Relaxed structures from a DFT study of these cases:
- the reaction HfCp(NMe2)3 → Hf(C5H5)(NMe2)2* + NMe2* (HfCp(NMe2)3 = (cyclopentadienyl)tris(dimethylamido)hafnium) on bare W(110)
- the reaction HfCp(NMe2)3 → Hf(NMe2)3* + C5H5* (HfCp(NMe2)3 = (cyclopentadienyl)tris(dimethylamido)hafnium) on bare W(110)
- the reaction HfCp(NMe2)3 → C11H22HfN3* + H* (by C-H scission; HfCp(NMe2)3 = (cyclopentadienyl)tris(dimethylamido)hafnium) on bare W(110)
- (cyclopentadienyl)tris(dimethylamido)hafnium adsorbed on bare W(110)

They can include metastable forms and reference structures, such as a clean host or a free molecule. Learned potentials proposed many of the starting structures, and made any amorphous part.

A slab (C11H23HfN3W64), relaxed in r2SCAN+rVV10 with the first 32 atoms held:
102
Lattice="10.9511 0 0 -3.6504 10.3248 0 0 0 30" pbc="T T F"
W 0.913 1.291 6
W 3.65 1.291 6
W 6.388 1.291 6
W 9.126 1.291 6
W 0 3.872 6
W 2.738 3.872 6
W 5.476 3.872 6
W 8.213 3.872 6
W -0.913 6.453 6
W 1.825 6.453 6
W 4.563 6.453 6
W 7.301 6.453 6
W -1.825 9.034 6
W 0.913 9.034 6
W 3.65 9.034 6
W 6.388 9.034 6
W 0 0 8.235
W 2.738 0 8.235
W 5.476 0 8.235
W 8.213 0 8.235
W -0.913 2.581 8.235
W 1.825 2.581 8.235
W 4.563 2.581 8.235
W 7.301 2.581 8.235
W -1.825 5.162 8.235
W 0.913 5.162 8.235
W 3.65 5.162 8.235
W 6.388 5.162 8.235
W -2.738 7.744 8.235
W 0 7.744 8.235
W 2.738 7.744 8.235
W 5.476 7.744 8.235
W 6.382 1.276 10.447
W -0.907 6.466 10.448
W 0.913 1.291 10.472
W 3.65 1.289 10.472
W 9.118 1.296 10.472
W -0.016 3.877 10.477
W 2.736 3.875 10.47
W 5.464 3.88 10.494
W 8.184 3.879 10.477
W 1.847 6.443 10.479
W 4.592 6.439 10.502
W 7.293 6.455 10.518
W -1.829 9.038 10.475
W 0.909 9.037 10.466
W 3.66 9.025 10.476
W 6.392 9.038 10.474
W -0.003 0.012 12.614
W 5.479 0.005 12.615
W 8.189 0.047 12.595
W 4.529 2.547 12.602
W 1.798 2.566 12.604
W 10.038 2.573 12.642
W 0.904 5.159 12.623
W 2.737 7.748 12.601
W -2.729 7.773 12.641
W 0.015 7.762 12.593
W -0.915 10.315 12.645
W 7.288 2.59 12.664
W -1.757 5.216 12.706
W 3.632 5.12 12.78
W 5.469 7.821 12.78
W 6.346 5.168 12.876
C 8.799 3.572 14.488
C 7.278 3.632 14.642
C -1.617 4.923 14.819
C 8.2 5.831 14.752
H 1.147 4.593 14.926
H 9.342 2.733 14.952
C 6.94 5.055 14.993
N 5.193 8.322 15.021
N 3.199 5.027 15.087
H 1.538 6.33 15.198
H 8.294 6.836 15.164
H 3.721 9.869 15.222
H 3.006 2.917 15.305
H 6.786 2.886 15.269
Hf 4.93 6.231 15.254
H 3.08 8.247 15.283
H 7.264 8.563 15.409
H 4.637 3.523 15.531
H -0.776 5.054 15.484
C 1.822 5.309 15.454
H 6.336 10.05 15.467
C 3.95 8.854 15.59
C 3.583 3.755 15.724
C 6.307 8.979 15.718
H 6.573 5.103 16.044
H 1.644 5.136 16.525
H 4.008 8.874 16.686
H 3.423 3.799 16.81
H 6.193 8.869 16.804
N 5.162 6.286 17.339
H 3.068 6.484 17.529
H 7.255 6.26 17.605
C 3.967 6.421 18.149
C 6.333 6.295 18.19
H 3.834 5.569 18.836
H 6.378 7.206 18.807
H 3.995 7.331 18.77
H 6.343 5.44 18.886
